Relaxed structures: Fm-3m K2Te(110) on P-4m2 AlGaAs2(100) [zincblende (110)]

1 cell of K2Te(110) on 2 of AlGaAs2(100), with [1-10] along [001]; the film is strained by −1.4% and −1.7% in the plane and +1.2% along its normal. The learned potential PET-MAD placed the film on the substrate, for up to three pairs of terminations. DFT then relaxed up to 6 Å on each side of the interface, with the rest of the substrate held and the rest of the film rigid, and the same atoms of each slab alone.

The interface (12 Al, 24 As, 12 Ga, 14 K and 7 Te atoms), relaxed in r2SCAN+rVV10:
69
Lattice="0 5.6719 0 -7.9918 0 0 0 0 56" pbc="T T F"
As -5.997 4.082 6.773
As -2.001 4.082 6.773
Ga -3.999 5.254 7.465
Ga -0.003 5.254 7.465
Al -5.994 2.846 8.904
Al -1.998 2.846 8.904
As -3.998 1.431 9.022
As -0.002 1.431 9.022
As -5.991 4.216 10.976
As -1.995 4.216 10.976
Ga -7.988 5.653 11.02
Ga -3.992 5.653 11.02
As -3.996 1.421 12.998
As 0 1.421 12.998
Al -5.994 2.836 12.998
Al -1.998 2.836 12.998
Ga -3.996 0 14.996
Ga 0 0 14.996
As -5.994 4.251 14.996
As -1.998 4.251 14.996
As -3.996 1.421 16.994
As 0 1.421 16.994
Al -5.994 2.836 16.994
Al -1.998 2.836 16.994
Ga -3.996 0 18.992
Ga 0 0 18.992
As -5.994 4.251 18.992
As -1.998 4.251 18.992
As -3.996 1.421 20.99
As 0 1.421 20.99
Al -5.994 2.836 20.99
Al -1.998 2.836 20.99
Ga -3.996 0 22.988
Ga 0 0 22.988
As -5.994 4.251 22.988
As -1.998 4.251 22.988
As -3.983 1.419 24.98
As -0.016 1.417 24.982
Al -5.996 2.821 24.962
Al -1.999 2.86 25.026
As -5.998 4.319 26.919
Ga -3.954 0.014 26.988
Ga -0.048 0.018 26.996
As -2 4.22 27.108
Al -5.997 2.486 28.452
As -7.97 1.308 29.066
As -4.025 1.3 29.055
Al -2.006 2.676 29.079
Te -2.037 3.249 31.835
K -4.046 0.327 31.975
K -0.05 0.326 31.985
K -4.02 3.182 34.776
K -0.053 3.184 34.773
Te -6.033 0.348 34.85
K -4.052 0.349 37.697
K -0.02 0.347 37.698
Te -2.036 3.184 37.699
Te -6.032 0.348 40.609
K -4.016 3.183 40.608
K -0.056 3.185 40.607
K -4.052 0.349 43.517
K -0.02 0.347 43.518
Te -2.036 3.184 43.519
K -4.024 3.185 46.378
K -0.053 3.188 46.382
Te -6.037 0.352 46.471
Te -2.046 3.192 49.192
K -3.917 0.359 49.261
K -0.179 0.354 49.251

The strained slab of Fm-3m K2Te(110) alone (14 K and 7 Te atoms), relaxed in r2SCAN+rVV10:
21
Lattice="0 5.6719 0 -7.9918 0 0 0 0 30.72" pbc="T T F"
K -3.92 0.367 6.706
K -0.184 0.36 6.723
Te -2.049 3.199 6.78
Te -6.037 0.358 9.499
K -4.025 3.192 9.593
K -0.052 3.192 9.588
K -4.051 0.355 12.45
K -0.018 0.353 12.451
Te -2.035 3.191 12.451
Te -6.03 0.355 15.362
K -4.014 3.189 15.361
K -0.055 3.191 15.36
K -4.051 0.355 18.27
K -0.018 0.353 18.271
Te -2.035 3.191 18.271
K -4.022 3.192 21.131
K -0.051 3.194 21.135
Te -6.036 0.358 21.223
Te -2.045 3.199 23.945
K -3.915 0.366 24.014
K -0.178 0.36 24.004

The interface (12 Al, 24 As, 12 Ga, 14 K and 7 Te atoms), relaxed in r2SCAN+rVV10:
69
Lattice="0 5.6719 0 -7.9918 0 0 0 0 56" pbc="T T F"
As -4.005 1.241 6.764
As -0.009 1.241 6.764
Al -6.002 2.427 7.421
Al -2.006 2.427 7.421
Ga -3.996 0.022 8.912
Ga 0 0.022 8.912
As -5.995 4.26 9.003
As -1.999 4.26 9.003
As -3.999 1.405 10.978
As -0.003 1.405 10.978
Al -5.996 2.828 11.003
Al -2 2.828 11.003
Ga -3.996 0 12.989
Ga 0 0 12.989
As -5.994 4.251 12.989
As -1.998 4.251 12.989
As -3.996 1.421 14.987
As 0 1.421 14.987
Al -5.994 2.836 14.987
Al -1.998 2.836 14.987
Ga -3.996 0 16.985
Ga 0 0 16.985
As -5.994 4.251 16.985
As -1.998 4.251 16.985
As -3.996 1.421 18.983
As 0 1.421 18.983
Al -5.994 2.836 18.983
Al -1.998 2.836 18.983
Ga -3.996 0 20.981
Ga 0 0 20.981
As -5.994 4.251 20.981
As -1.998 4.251 20.981
As -3.996 1.421 22.979
As 0 1.421 22.979
Al -5.994 2.836 22.979
Al -1.998 2.836 22.979
Ga -3.996 5.641 24.939
Ga -7.99 0.024 25.015
As -6.011 4.243 24.979
As -1.979 4.246 24.977
As -3.997 1.483 26.886
Al -1.962 2.849 26.997
Al -6.032 2.85 27.003
As -0.001 1.393 27.088
Ga -3.997 5.339 28.427
Ga -0.003 5.476 29.02
As -5.945 4.132 29.07
As -2.049 4.129 29.062
Te -0.028 0.418 31.831
K -6.043 3.175 32.01
K -2.021 3.173 32.002
K -6.037 0.347 34.781
K -2.008 0.345 34.782
Te -4.024 3.183 34.86
Te -0.027 0.342 37.709
K -6.003 3.176 37.708
K -2.043 3.178 37.707
K -6.039 0.343 40.617
K -2.007 0.341 40.618
Te -4.023 3.178 40.619
Te -0.027 0.342 43.529
K -6.003 3.176 43.528
K -2.043 3.178 43.527
K -6.036 0.345 46.392
K -2.015 0.343 46.388
Te -4.029 3.182 46.48
Te -0.037 0.35 49.202
K -6.162 3.184 49.261
K -1.908 3.189 49.271
